Relaxed point defects in Ge3SiTe4 (Pmn21)

Each is one defect in a periodic cell, named by the atoms that it adds and removes. Nearby atoms may have rearranged, and its site needn't be the most stable one. Unless it was free, the lattice is the bulk crystal's, which may come from another functional.

One interstitial Te atom (Ge24Si8Te33, charge -3, atomic moments summing to 0.6 μB), relaxed in r2SCAN+rVV10:
65
Lattice="0 0 -11.9553 11.8283 0 -5.9777 0 -11.8611 -5.9777" pbc="T T T"
Ge 9.08 -10.346 -20.805
Te 2.351 -10.299 -17.964
Te 9.181 -9.896 -18.041
Ge 8.96 -7.204 -18.04
Te 5.868 -6.74 -17.918
Te 11.809 -7.258 -17.744
Te 8.711 -4.176 -17.658
Te 11.639 -1.39 -17.624
Te 5.455 -9.842 -17.136
Si 7.47 -11.424 -16.992
Ge 3.432 -10.447 -15.245
Ge 5.96 -7.904 -15.156
Si 0.118 -7.544 -15.076
Si 11.821 -7.555 -15.03
Ge 3.045 -4.584 -14.996
Te 11.566 -10.215 -14.92
Ge 8.884 -4.561 -14.884
Ge 8.562 -10.755 -14.841
Te 0.022 -10.187 -14.829
Te 2.823 -7.362 -14.842
Te 8.762 -7.33 -14.842
Ge 5.983 -1.595 -14.751
Te 5.8 -4.385 -14.659
Te 11.714 -4.257 -14.746
Te 8.767 -1.298 -14.557
Te 5.903 -10.43 -13.935
Ge 11.546 -10.495 -12.144
Ge 3.076 -7.54 -12.006
Ge 8.849 -7.479 -12.008
Ge 0.094 -4.496 -11.965
Ge 2.914 -1.632 -11.966
Ge 0.195 -10.414 -11.922
Si 5.931 -4.544 -11.895
Te 11.737 -7.263 -11.809
Te 2.863 -4.422 -11.792
Ge 8.904 -1.588 -11.824
Te 2.97 -10.276 -11.732
Te 8.619 -10.205 -11.652
Te 5.823 -7.338 -11.722
Te 8.645 -4.404 -11.741
Te 5.68 -1.674 -11.73
Te 11.691 -1.331 -11.694
Si 5.95 -10.397 -11.287
Ge 8.96 -4.55 -8.974
Ge 2.985 -4.524 -8.974
Si 0.08 -1.539 -8.955
Ge 2.924 -10.458 -8.858
Te 8.803 -7.295 -8.872
Ge 6 -1.589 -8.911
Ge 5.948 -7.523 -8.848
Te 2.772 -7.325 -8.827
Te 5.8 -4.32 -8.837
Te 11.735 -4.284 -8.809
Te 2.783 -1.344 -8.812
Te 5.747 -10.281 -8.535
Te 8.782 -1.557 -8.513
Ge 2.989 -7.527 -6.059
Si 6.04 -4.202 -6.141
Ge 0.091 -4.478 -5.992
Ge 3.029 -1.468 -5.981
Te 2.86 -4.299 -5.832
Ge 8.867 -1.449 -5.734
Te 5.772 -1.248 -5.591
Si 0.031 -1.593 -3.006
Te 2.731 -1.424 -2.803

Ge in place of one Te atom (Ge25Si8Te31, charge -2), relaxed in r2SCAN+rVV10:
64
Lattice="0 0 -11.9553 11.8283 0 -5.9777 0 -11.8611 -5.9777" pbc="T T T"
Ge 9.008 -10.473 -20.921
Te 11.75 -10.203 -20.707
Si 6.006 -10.493 -17.945
Ge 8.953 -7.502 -17.865
Te 2.904 -10.281 -17.709
Te 8.715 -10.297 -17.718
Te 5.744 -7.276 -17.719
Te 8.691 -4.353 -17.717
Te 11.766 -1.295 -17.666
Te 11.733 -7.306 -17.615
Si 0.081 -7.473 -15.21
Ge 3.04 -10.454 -14.934
Ge 8.979 -10.451 -14.932
Ge 6.016 -7.5 -14.932
Ge 3.049 -4.569 -14.938
Ge 8.996 -4.562 -14.937
Ge 6.051 -1.584 -14.913
Te 5.831 -10.287 -14.67
Te 11.751 -10.214 -14.741
Te 2.782 -7.312 -14.733
Te 8.798 -7.324 -14.688
Te 5.85 -4.373 -14.669
Te 11.749 -4.285 -14.692
Te 8.821 -1.398 -14.718
Si 6.017 -10.5 -11.956
Ge 3.019 -1.564 -11.959
Ge 0.098 -10.449 -11.923
Ge 3.033 -7.475 -11.929
Ge 9.281 -7.506 -11.893
Si 6.024 -4.614 -11.943
Ge 0.072 -4.534 -11.899
Ge 8.976 -1.633 -11.916
Te 2.886 -10.264 -11.737
Te 8.727 -10.276 -11.737
Ge 11.82 -7.385 -11.724
Te 5.831 -7.278 -11.73
Te 8.737 -4.411 -11.732
Te 2.875 -4.333 -11.736
Te 11.758 -1.39 -11.688
Te 5.824 -1.318 -11.738
Ge 3.05 -10.468 -8.962
Si 0.105 -1.547 -9.011
Si 0.098 -7.491 -8.891
Ge 6.06 -7.502 -8.92
Ge 8.976 -4.555 -8.929
Ge 3.018 -4.54 -8.95
Ge 6.041 -1.579 -8.933
Te 2.799 -7.319 -8.771
Te 11.746 -4.315 -8.762
Te 2.804 -1.365 -8.76
Te 5.839 -10.29 -8.704
Te 8.833 -7.326 -8.741
Te 5.819 -4.371 -8.693
Te 8.815 -1.375 -8.745
Ge 0.14 -10.194 -5.978
Ge 2.761 -7.523 -5.989
Si 5.957 -4.628 -5.969
Ge 3.031 -1.585 -5.972
Ge 0.082 -4.846 -5.919
Ge 9 -1.564 -5.942
Te 2.864 -4.352 -5.758
Te 5.831 -1.327 -5.76
Si 0.104 -1.587 -3.014
Te 2.803 -1.377 -2.795

Si in place of one Te atom (Ge24Si9Te31, charge -2), relaxed in r2SCAN+rVV10:
64
Lattice="0 0 -11.9553 11.8283 0 -5.9777 0 -11.8611 -5.9777" pbc="T T T"
Ge 9.012 -10.465 -20.923
Te 11.749 -10.194 -20.716
Si 6.005 -10.486 -17.95
Ge 8.957 -7.494 -17.867
Te 2.903 -10.277 -17.704
Te 8.715 -10.288 -17.72
Te 5.739 -7.272 -17.717
Te 8.688 -4.349 -17.718
Te 11.765 -1.288 -17.664
Te 11.731 -7.303 -17.6
Si 0.07 -7.455 -15.259
Ge 3.04 -10.452 -14.932
Ge 8.979 -10.446 -14.934
Ge 6.015 -7.491 -14.933
Ge 3.046 -4.569 -14.94
Ge 8.996 -4.559 -14.936
Ge 6.053 -1.582 -14.914
Te 5.832 -10.282 -14.668
Te 11.753 -10.21 -14.734
Te 2.777 -7.311 -14.746
Te 8.799 -7.322 -14.68
Te 5.846 -4.373 -14.665
Te 11.751 -4.283 -14.683
Te 8.823 -1.392 -14.716
Si 6.021 -10.488 -11.955
Ge 3.01 -1.562 -11.963
Ge 0.095 -10.428 -11.928
Ge 3.015 -7.469 -11.937
Ge 9.339 -7.492 -11.882
Si 6.026 -4.619 -11.939
Ge 0.066 -4.535 -11.903
Ge 8.982 -1.636 -11.913
Te 2.885 -10.26 -11.739
Te 8.733 -10.265 -11.738
Te 5.819 -7.278 -11.729
Te 8.745 -4.42 -11.727
Te 2.869 -4.331 -11.738
Te 11.758 -1.372 -11.686
Te 5.82 -1.314 -11.742
Ge 3.049 -10.462 -8.966
Ge 3.019 -4.538 -8.952
Si 0.098 -1.541 -9.012
Si 0.099 -7.49 -8.858
Ge 6.066 -7.498 -8.921
Ge 8.977 -4.55 -8.927
Ge 6.039 -1.575 -8.937
Te 2.797 -7.317 -8.768
Te 11.743 -4.321 -8.773
Te 2.799 -1.363 -8.76
Te 5.838 -10.286 -8.707
Te 8.841 -7.32 -8.749
Te 5.819 -4.369 -8.694
Te 8.814 -1.37 -8.746
Ge 0.142 -10.149 -5.973
Ge 2.716 -7.526 -5.989
Si 5.952 -4.626 -5.967
Ge 3.023 -1.587 -5.972
Ge 0.067 -4.901 -5.907
Ge 9 -1.56 -5.942
Te 2.853 -4.357 -5.759
Te 5.831 -1.319 -5.76
Si 0.007 -7.399 -5.746
Si 0.105 -1.589 -3.019
Te 2.802 -1.372 -2.798

Te in place of one Ge atom (Ge23Si8Te33, charge +2), relaxed in r2SCAN+rVV10:
64
Lattice="0 0 -11.9553 11.8283 0 -5.9777 0 -11.8611 -5.9777" pbc="T T T"
Ge 8.973 -10.474 -20.923
Te 11.747 -10.225 -20.702
Si 5.976 -10.603 -18.009
Ge 8.94 -7.525 -17.913
Te 8.638 -10.295 -17.731
Te 3.16 -10.227 -17.676
Te 11.729 -7.303 -17.67
Te 5.838 -7.207 -17.722
Te 8.68 -4.37 -17.718
Te 11.706 -1.551 -17.621
Si 0.101 -7.507 -14.988
Ge 8.922 -10.478 -14.944
Te 11.713 -10.204 -14.917
Ge 6.025 -7.487 -14.905
Ge 3.042 -4.542 -14.916
Ge 8.951 -4.53 -14.924
Ge 6.046 -1.579 -14.894
Ge 3.076 -10.471 -14.846
Te 2.791 -7.313 -14.73
Te 8.79 -7.308 -14.729
Te 5.83 -4.368 -14.67
Te 11.744 -4.297 -14.696
Te 8.805 -1.382 -14.71
Te 5.826 -10.29 -14.637
Si 6.006 -4.591 -11.961
Ge 0.159 -4.547 -11.964
Ge 0.153 -10.469 -11.916
Si 5.993 -10.529 -11.946
Ge 3.046 -7.477 -11.937
Ge 8.948 -7.536 -11.947
Ge 3.046 -1.574 -11.923
Ge 8.936 -1.615 -11.921
Te 8.665 -10.319 -11.765
Te 2.902 -10.261 -11.736
Te 5.825 -7.266 -11.732
Te 11.76 -7.285 -11.727
Te 8.698 -4.376 -11.736
Te 2.917 -4.326 -11.738
Te 5.812 -1.379 -11.738
Te 11.739 -1.38 -11.698
Si 0.104 -7.474 -9.001
Ge 8.956 -4.546 -8.951
Ge 3.037 -10.46 -8.943
Ge 6.036 -7.491 -8.923
Ge 3.045 -4.528 -8.944
Si 0.116 -1.61 -8.903
Ge 6.04 -1.563 -8.915
Te 2.793 -7.301 -8.762
Te 11.74 -4.272 -8.757
Te 8.803 -1.382 -8.75
Te 5.816 -10.297 -8.734
Te 8.795 -7.318 -8.745
Te 5.832 -4.353 -8.699
Te 2.795 -1.374 -8.731
Te 0.239 -10.551 -5.979
Ge 3.084 -7.412 -5.971
Si 5.995 -4.547 -5.992
Ge 3.048 -1.567 -5.953
Ge 8.876 -1.626 -5.959
Ge 0.124 -4.521 -5.944
Te 2.893 -4.332 -5.754
Te 5.82 -1.341 -5.75
Si 0.106 -1.574 -3.018
Te 2.774 -1.356 -2.76

Te in place of one Ge atom (Ge23Si8Te33, charge -2), loosely relaxed in r2SCAN+rVV10:
64
Lattice="0 0 -11.9553 11.8283 0 -5.9777 0 -11.8611 -5.9777" pbc="T T T"
Ge 9.036 -10.453 -20.862
Te 11.805 -10.231 -20.721
Si 5.868 -10.496 -17.903
Ge 8.972 -7.552 -17.93
Te 8.769 -10.313 -17.733
Te 3.115 -10.24 -17.684
Te 11.753 -7.375 -17.692
Te 5.884 -7.256 -17.734
Te 8.708 -4.442 -17.742
Te 11.717 -1.67 -17.627
Ge 8.986 -10.492 -14.951
Te 11.773 -10.243 -14.956
Ge 3.086 -10.46 -14.904
Si 0.104 -7.545 -14.941
Ge 6.065 -7.504 -14.907
Ge 8.976 -4.583 -14.934
Ge 3.029 -4.529 -14.927
Ge 6.04 -1.56 -14.894
Te 8.833 -7.356 -14.756
Te 5.9 -10.275 -14.679
Te 2.803 -7.322 -14.731
Te 5.826 -4.353 -14.689
Te 11.744 -4.434 -14.735
Te 8.832 -1.376 -14.708
Si 5.945 -10.509 -11.961
Si 6.002 -4.593 -11.966
Te 11.814 -10.416 -11.896
Ge 0.012 -10.33 -11.857
Ge 3.012 -7.503 -11.929
Ge 8.979 -7.536 -11.937
Ge 0.102 -4.453 -11.921
Ge 8.971 -1.559 -11.912
Ge 3.014 -1.541 -11.923
Te 8.635 -10.323 -11.762
Te 5.83 -7.269 -11.756
Te 8.708 -4.369 -11.763
Te 2.865 -10.268 -11.704
Te 11.785 -7.266 -11.748
Te 2.889 -4.314 -11.742
Te 5.795 -1.316 -11.727
Te 11.758 -1.332 -11.654
Si 0.12 -7.503 -9.011
Ge 8.993 -4.53 -8.96
Si 0.08 -1.709 -8.986
Ge 3.028 -10.455 -8.914
Ge 6.037 -7.515 -8.932
Ge 3.051 -4.507 -8.943
Ge 6.003 -1.569 -8.919
Te 2.828 -7.285 -8.755
Te 8.806 -7.324 -8.775
Te 11.743 -4.238 -8.753
Te 5.821 -10.284 -8.685
Te 5.835 -4.363 -8.725
Te 2.765 -1.361 -8.743
Te 8.782 -1.418 -8.733
Ge 3.081 -7.457 -5.961
Si 6.004 -4.578 -5.997
Ge 3.011 -1.546 -5.968
Ge 0.111 -4.514 -5.939
Ge 8.919 -1.664 -5.945
Te 2.885 -4.328 -5.764
Te 5.813 -1.314 -5.743
Si 0.09 -1.477 -2.986
Te 2.799 -1.363 -2.76

Te in place of one Ge atom (Ge23Si8Te33, charge -4), loosely relaxed in r2SCAN+rVV10:
64
Lattice="0 0 -11.9553 11.8283 0 -5.9777 0 -11.8611 -5.9777" pbc="T T T"
Te 11.735 -10.22 -21.054
Ge 8.942 -10.429 -20.94
Ge 8.986 -7.554 -17.994
Si 5.942 -10.462 -17.915
Te 8.758 -10.324 -17.87
Te 11.786 -7.322 -17.847
Te 5.931 -7.282 -17.734
Te 8.721 -4.458 -17.733
Te 3.264 -10.215 -17.508
Te 11.714 -1.722 -17.458
Te 11.548 -9.986 -15.398
Ge 8.887 -10.467 -15.095
Si 0.059 -7.55 -15.032
Ge 6.023 -7.481 -14.899
Ge 2.992 -4.523 -14.902
Ge 8.931 -4.544 -14.916
Ge 6.034 -1.536 -14.87
Te 2.776 -7.338 -14.757
Te 8.791 -7.317 -14.773
Ge 3.085 -10.432 -14.661
Te 5.823 -4.357 -14.666
Te 11.703 -4.399 -14.694
Te 8.83 -1.363 -14.723
Te 5.873 -10.257 -14.616
Ge 0.059 -10.465 -12.193
Si 6.031 -10.504 -11.884
Ge 3.006 -7.577 -11.899
Ge 8.983 -7.573 -11.942
Si 5.995 -4.584 -11.936
Ge 0.115 -4.491 -11.932
Ge 9.035 -1.563 -11.88
Te 8.696 -10.335 -11.817
Te 11.768 -7.349 -11.806
Ge 3.057 -1.562 -11.778
Te 2.845 -10.291 -11.67
Te 5.826 -7.274 -11.74
Te 8.735 -4.358 -11.74
Te 2.925 -4.333 -11.712
Te 5.831 -1.313 -11.7
Te 11.779 -1.354 -11.647
Si 0.103 -7.381 -9.163
Ge 6.004 -7.547 -8.927
Ge 3.067 -4.511 -8.893
Ge 9.023 -4.479 -8.947
Ge 6.037 -1.561 -8.883
Te 2.808 -7.292 -8.779
Te 8.802 -7.315 -8.809
Si 0.064 -1.682 -8.769
Te 5.729 -10.292 -8.669
Te 5.852 -4.368 -8.701
Te 11.761 -4.172 -8.725
Te 2.777 -1.374 -8.658
Te 8.801 -1.404 -8.736
Ge 2.686 -10.475 -8.465
Te 0.335 -10.791 -6.767
Si 6.015 -4.581 -5.976
Ge 3.137 -7.519 -5.904
Ge 0.077 -4.601 -5.904
Ge 8.98 -1.678 -5.871
Ge 2.998 -1.53 -5.86
Te 2.88 -4.33 -5.733
Te 5.826 -1.335 -5.719
Te 2.819 -1.385 -2.643
Si 0.12 -1.192 -2.585

Te in place of one Ge atom (Ge23Si8Te33, charge +1, atomic moments summing to 0.6 μB), loosely relaxed in r2SCAN+rVV10:
64
Lattice="0 0 -11.9553 11.8283 0 -5.9777 0 -11.8611 -5.9777" pbc="T T T"
Ge 8.995 -10.475 -20.897
Te 11.764 -10.226 -20.651
Si 5.975 -10.583 -17.985
Ge 8.947 -7.53 -17.929
Te 8.673 -10.284 -17.748
Te 3.136 -10.219 -17.686
Te 11.726 -7.306 -17.71
Te 5.845 -7.205 -17.733
Te 8.679 -4.371 -17.733
Te 11.692 -1.554 -17.615
Te 11.741 -10.21 -14.974
Si 0.107 -7.522 -14.958
Ge 3.071 -10.471 -14.854
Ge 8.972 -10.47 -14.945
Ge 6.035 -7.49 -14.909
Ge 3.044 -4.532 -14.917
Ge 8.957 -4.529 -14.929
Ge 6.033 -1.575 -14.891
Te 5.843 -10.281 -14.655
Te 2.796 -7.309 -14.733
Te 8.798 -7.302 -14.747
Te 5.831 -4.364 -14.677
Te 11.737 -4.299 -14.71
Te 8.8 -1.38 -14.705
Si 5.984 -10.52 -11.958
Ge 8.966 -7.541 -11.951
Si 6.001 -4.589 -11.963
Ge 0.158 -4.548 -11.959
Ge 0.101 -10.435 -11.86
Ge 3.052 -7.481 -11.939
Ge 3.046 -1.573 -11.926
Ge 8.941 -1.622 -11.916
Te 8.675 -10.316 -11.766
Te 2.889 -10.257 -11.727
Te 5.828 -7.265 -11.746
Te 11.762 -7.301 -11.726
Te 8.696 -4.379 -11.747
Te 2.912 -4.33 -11.742
Te 5.815 -1.365 -11.739
Te 11.737 -1.381 -11.675
Si 0.099 -7.521 -9.015
Ge 8.959 -4.548 -8.951
Ge 3.037 -10.468 -8.931
Ge 6.035 -7.497 -8.929
Ge 3.044 -4.521 -8.942
Si 0.1 -1.609 -8.898
Ge 6.025 -1.563 -8.916
Te 2.794 -7.299 -8.772
Te 8.793 -7.317 -8.771
Te 11.736 -4.287 -8.759
Te 8.795 -1.377 -8.757
Te 5.83 -10.291 -8.724
Te 5.829 -4.353 -8.712
Te 2.79 -1.374 -8.724
Ge 3.084 -7.419 -5.983
Ge 0.122 -4.518 -5.951
Si 5.994 -4.545 -5.999
Ge 3.039 -1.565 -5.955
Ge 8.866 -1.63 -5.971
Te 0.194 -10.567 -5.868
Te 2.889 -4.333 -5.76
Te 5.819 -1.326 -5.75
Si 0.101 -1.574 -2.993
Te 2.784 -1.369 -2.757

Te in place of one Ge atom (Ge23Si8Te33, charge -1, atomic moments summing to 0.6 μB), relaxed in r2SCAN+rVV10:
64
Lattice="0 0 -11.9553 11.8283 0 -5.9777 0 -11.8611 -5.9777" pbc="T T T"
Ge 9.019 -10.465 -20.839
Te 11.8 -10.231 -20.669
Si 5.892 -10.509 -17.924
Ge 8.976 -7.541 -17.931
Te 8.757 -10.282 -17.749
Te 3.113 -10.239 -17.687
Te 11.756 -7.332 -17.724
Te 5.884 -7.241 -17.737
Te 8.706 -4.395 -17.746
Te 11.706 -1.583 -17.616
Te 11.776 -10.225 -14.996
Ge 3.072 -10.482 -14.887
Ge 8.996 -10.468 -14.939
Si 0.099 -7.577 -14.915
Ge 6.063 -7.499 -14.904
Ge 8.964 -4.558 -14.924
Ge 3.034 -4.547 -14.918
Ge 6.032 -1.562 -14.891
Te 8.828 -7.319 -14.763
Te 5.878 -10.269 -14.687
Te 2.796 -7.326 -14.734
Te 11.738 -4.361 -14.723
Te 5.819 -4.344 -14.695
Te 8.815 -1.372 -14.705
Si 5.945 -10.501 -11.973
Si 6.006 -4.583 -11.974
Ge 3.041 -7.504 -11.934
Ge 8.976 -7.535 -11.942
Ge 0.125 -4.472 -11.935
Ge 3.031 -1.569 -11.924
Ge 8.955 -1.591 -11.912
Ge 0.027 -10.364 -11.838
Te 8.646 -10.305 -11.76
Te 5.838 -7.261 -11.759
Te 8.706 -4.365 -11.766
Te 2.874 -10.266 -11.711
Te 11.774 -7.3 -11.743
Te 2.897 -4.33 -11.743
Te 11.744 -1.352 -11.664
Te 5.815 -1.325 -11.734
Si 0.103 -7.558 -9.011
Ge 8.979 -4.535 -8.953
Ge 3.026 -10.479 -8.906
Ge 6.039 -7.511 -8.93
Ge 3.049 -4.539 -8.933
Si 0.072 -1.68 -8.94
Ge 6.014 -1.569 -8.916
Te 2.809 -7.305 -8.765
Te 8.802 -7.305 -8.785
Te 11.745 -4.259 -8.762
Te 5.824 -10.28 -8.698
Te 5.832 -4.349 -8.73
Te 2.766 -1.385 -8.73
Te 8.788 -1.38 -8.748
Ge 3.097 -7.469 -5.969
Si 6.012 -4.565 -6
Ge 3.022 -1.561 -5.959
Ge 8.903 -1.633 -5.956
Te 0.02 -10.449 -5.914
Ge 0.123 -4.515 -5.942
Te 2.885 -4.334 -5.76
Te 5.819 -1.308 -5.75
Si 0.08 -1.56 -2.981
Te 2.788 -1.386 -2.759

Te in place of one Ge atom (Ge23Si8Te33, charge -3, atomic moments summing to 0.6 μB), loosely relaxed in r2SCAN+rVV10:
64
Lattice="0 0 -11.9553 11.8283 0 -5.9777 0 -11.8611 -5.9777" pbc="T T T"
Ge 9.033 -10.449 -20.869
Te 11.8 -10.225 -20.736
Si 5.881 -10.479 -17.881
Ge 8.969 -7.547 -17.94
Ge 11.82 -10.31 -17.834
Te 8.778 -10.314 -17.747
Te 3.158 -10.229 -17.675
Te 11.753 -7.375 -17.696
Te 5.896 -7.264 -17.733
Te 8.721 -4.449 -17.739
Te 11.718 -1.701 -17.605
Ge 8.981 -10.487 -14.963
Te 11.748 -10.218 -14.99
Ge 3.077 -10.46 -14.902
Si 0.106 -7.545 -14.949
Ge 6.072 -7.51 -14.909
Ge 8.983 -4.584 -14.934
Ge 3.03 -4.527 -14.92
Ge 6.027 -1.561 -14.894
Te 8.847 -7.36 -14.754
Te 5.897 -10.274 -14.686
Te 2.804 -7.317 -14.736
Te 5.834 -4.363 -14.679
Te 11.747 -4.439 -14.734
Te 8.814 -1.374 -14.714
Si 5.956 -10.506 -11.958
Si 5.997 -4.584 -11.953
Ge 2.996 -7.513 -11.925
Ge 8.978 -7.539 -11.933
Ge 0.099 -4.469 -11.91
Ge 3.003 -1.521 -11.922
Ge 8.976 -1.548 -11.913
Te 8.628 -10.323 -11.772
Te 5.826 -7.267 -11.759
Te 11.787 -7.291 -11.754
Te 8.717 -4.372 -11.766
Te 2.854 -10.26 -11.71
Te 2.892 -4.301 -11.74
Te 5.789 -1.313 -11.721
Te 11.749 -1.327 -11.653
Si 0.115 -7.5 -9.014
Ge 8.993 -4.528 -8.968
Si 0.078 -1.715 -8.967
Ge 3.003 -10.446 -8.913
Ge 6.041 -7.519 -8.939
Ge 3.056 -4.506 -8.946
Ge 6.006 -1.573 -8.926
Te 2.833 -7.278 -8.756
Te 8.812 -7.325 -8.782
Te 11.744 -4.224 -8.753
Te 5.808 -10.284 -8.68
Te 5.841 -4.371 -8.721
Te 2.776 -1.375 -8.736
Te 8.783 -1.423 -8.73
Ge 3.089 -7.465 -5.958
Si 6.007 -4.578 -5.998
Ge 3.002 -1.537 -5.958
Te 0.014 -10.457 -5.937
Ge 0.111 -4.54 -5.927
Ge 8.93 -1.667 -5.937
Te 2.893 -4.325 -5.759
Te 5.811 -1.323 -5.742
Si 0.076 -1.452 -2.985
Te 2.787 -1.354 -2.749

Te in place of one Si atom (Ge24Si7Te33, charge +2), relaxed in r2SCAN+rVV10:
64
Lattice="0 0 -11.9553 11.8283 0 -5.9777 0 -11.8611 -5.9777" pbc="T T T"
Ge 8.87 -10.518 -20.912
Te 11.706 -10.557 -20.646
Si 5.989 -10.53 -17.913
Ge 8.921 -7.556 -17.913
Te 2.867 -10.27 -17.689
Te 8.689 -10.319 -17.697
Te 5.838 -7.272 -17.706
Te 8.709 -4.375 -17.724
Te 11.749 -1.389 -17.703
Te 11.725 -7.313 -17.605
Te 0.173 -7.66 -14.998
Ge 3.056 -10.495 -14.901
Ge 8.923 -10.517 -14.911
Ge 6.074 -7.566 -14.913
Ge 3.074 -4.466 -14.944
Ge 8.97 -4.528 -14.938
Ge 6.015 -1.568 -14.911
Te 5.823 -10.317 -14.665
Te 11.723 -10.298 -14.702
Te 3.032 -7.283 -14.725
Te 8.841 -7.303 -14.732
Te 5.847 -4.346 -14.681
Te 11.744 -4.206 -14.749
Te 8.763 -1.394 -14.729
Ge 8.938 -7.539 -11.957
Te 11.757 -7.29 -11.999
Si 5.99 -4.56 -11.964
Si 5.98 -10.533 -11.947
Ge 3.056 -7.508 -11.901
Ge 0.116 -4.53 -11.939
Ge 3.048 -1.573 -11.932
Ge 8.924 -1.599 -11.935
Ge 0.113 -10.505 -11.843
Te 2.885 -10.274 -11.71
Te 8.69 -10.299 -11.74
Te 5.824 -7.27 -11.732
Te 8.698 -4.367 -11.745
Te 2.894 -4.338 -11.733
Te 5.823 -1.345 -11.723
Te 11.748 -1.391 -11.642
Si 0.179 -1.551 -9.056
Ge 8.965 -4.548 -8.97
Ge 3.049 -10.487 -8.934
Si 0.112 -7.645 -8.925
Ge 5.97 -7.522 -8.946
Ge 3.057 -4.516 -8.944
Ge 6.046 -1.587 -8.922
Te 2.796 -7.307 -8.751
Te 8.732 -7.345 -8.75
Te 11.761 -4.214 -8.764
Te 2.825 -1.38 -8.76
Te 5.82 -10.293 -8.68
Te 5.846 -4.362 -8.683
Te 8.805 -1.407 -8.736
Ge 3.055 -7.517 -5.957
Si 6.005 -4.58 -5.97
Ge 0.12 -4.492 -5.994
Ge 3.039 -1.569 -5.954
Ge 0.097 -10.483 -5.924
Ge 8.926 -1.616 -5.94
Te 2.894 -4.334 -5.777
Te 5.819 -1.346 -5.754
Si 0.118 -1.55 -2.991
Te 2.793 -1.383 -2.767

Te in place of one Si atom (Ge24Si7Te33, charge -2), relaxed in r2SCAN+rVV10:
64
Lattice="0 0 -11.9553 11.8283 0 -5.9777 0 -11.8611 -5.9777" pbc="T T T"
Ge 8.957 -10.59 -20.908
Te 11.745 -10.704 -20.66
Si 5.996 -10.505 -17.936
Ge 9.018 -7.539 -17.847
Te 8.703 -4.381 -17.765
Te 2.871 -10.262 -17.686
Te 8.724 -10.309 -17.715
Te 5.837 -7.269 -17.718
Te 11.733 -1.362 -17.671
Te 11.777 -7.318 -17.577
Ge 8.981 -4.577 -14.968
Ge 3.013 -10.469 -14.898
Ge 8.997 -10.438 -14.918
Ge 5.995 -7.525 -14.913
Ge 3.051 -4.493 -14.908
Ge 6.006 -1.598 -14.924
Te 0.051 -7.494 -14.844
Te 8.87 -7.371 -14.767
Si 11.804 -7.294 -14.781
Te 11.733 -4.463 -14.759
Te 8.802 -1.504 -14.757
Te 5.807 -10.303 -14.672
Te 11.742 -10.181 -14.704
Te 2.988 -7.271 -14.684
Te 5.848 -4.36 -14.694
Si 5.96 -10.527 -11.96
Te 11.763 -7.334 -12.031
Si 6.009 -4.597 -11.952
Ge 0.092 -10.575 -11.907
Ge 8.997 -7.566 -11.924
Ge 3.068 -7.495 -11.886
Ge 0.102 -4.558 -11.884
Ge 8.942 -1.65 -11.945
Ge 3.028 -1.55 -11.944
Te 8.721 -4.408 -11.793
Te 5.83 -1.324 -11.752
Te 2.892 -10.26 -11.718
Te 8.694 -10.343 -11.729
Te 5.877 -7.272 -11.735
Te 2.893 -4.329 -11.732
Te 11.73 -1.473 -11.706
Ge 9.002 -4.534 -8.973
Si 0.04 -1.499 -8.95
Ge 3.014 -10.448 -8.943
Ge 6.007 -7.521 -8.931
Ge 3.053 -4.529 -8.94
Ge 6.048 -1.573 -8.938
Te 8.828 -7.342 -8.786
Te 11.773 -4.177 -8.785
Te 2.763 -1.38 -8.751
Te 8.813 -1.396 -8.77
Te 5.841 -10.276 -8.692
Te 2.787 -7.292 -8.715
Te 5.848 -4.359 -8.717
Ge 0.082 -10.404 -5.964
Ge 0.1 -4.588 -5.98
Si 5.991 -4.589 -5.988
Ge 3.029 -1.575 -5.963
Ge 8.97 -1.615 -5.965
Ge 3.03 -7.487 -5.933
Te 2.897 -4.335 -5.758
Te 5.813 -1.355 -5.78
Si 0.081 -1.534 -3.001
Te 2.801 -1.354 -2.776

Te in place of one Si atom (Ge24Si7Te33, charge -4), relaxed in r2SCAN+rVV10:
64
Lattice="0 0 -11.9553 11.8283 0 -5.9777 0 -11.8611 -5.9777" pbc="T T T"
Ge 8.934 -10.586 -20.921
Te 11.694 -10.726 -20.686
Si 6.004 -10.513 -17.908
Ge 9 -7.502 -17.866
Te 8.706 -4.394 -17.753
Te 8.703 -10.308 -17.725
Te 2.825 -10.215 -17.715
Te 5.792 -7.266 -17.721
Te 11.728 -1.341 -17.684
Te 11.747 -7.282 -17.621
Ge 8.969 -4.58 -14.977
Ge 2.959 -10.406 -14.916
Ge 8.99 -10.401 -14.906
Te 0.158 -7.606 -14.898
Ge 5.978 -7.505 -14.867
Ge 3.128 -4.511 -14.905
Ge 6.023 -1.567 -14.94
Te 8.907 -7.363 -14.76
Si 11.73 -7.226 -14.792
Te 11.747 -4.451 -14.753
Te 8.796 -1.494 -14.756
Te 5.767 -10.291 -14.697
Te 11.71 -10.171 -14.734
Te 3.174 -7.239 -14.692
Te 5.917 -4.34 -14.691
Te 11.74 -7.317 -12.081
Si 5.963 -10.517 -11.983
Si 6.058 -4.595 -11.952
Ge 0.084 -10.559 -11.918
Ge 8.97 -7.558 -11.941
Ge 3.091 -7.475 -11.906
Ge 0.087 -4.539 -11.892
Ge 3.026 -1.559 -11.921
Ge 8.967 -1.635 -11.93
Te 8.667 -10.354 -11.762
Te 5.906 -7.257 -11.752
Te 8.768 -4.408 -11.77
Te 2.893 -4.319 -11.752
Te 5.827 -1.341 -11.752
Te 2.874 -10.253 -11.731
Te 11.737 -1.468 -11.726
Ge 8.996 -4.527 -8.953
Si 0.058 -1.519 -8.964
Ge 3.01 -10.451 -8.931
Ge 6.068 -7.509 -8.923
Ge 2.988 -4.55 -8.93
Ge 6.035 -1.59 -8.918
Te 8.827 -7.345 -8.781
Te 11.787 -4.251 -8.793
Te 8.804 -1.404 -8.77
Te 2.774 -1.328 -8.775
Te 5.824 -10.291 -8.673
Te 2.747 -7.27 -8.745
Te 5.829 -4.38 -8.721
Ge 0.045 -10.367 -5.981
Ge 0.126 -4.582 -5.981
Si 5.971 -4.608 -5.994
Ge 8.963 -1.612 -5.971
Ge 3.042 -1.548 -5.983
Ge 2.947 -7.447 -5.946
Te 2.945 -4.295 -5.767
Te 5.826 -1.335 -5.811
Si 0.081 -1.585 -2.992
Te 2.789 -1.362 -2.78
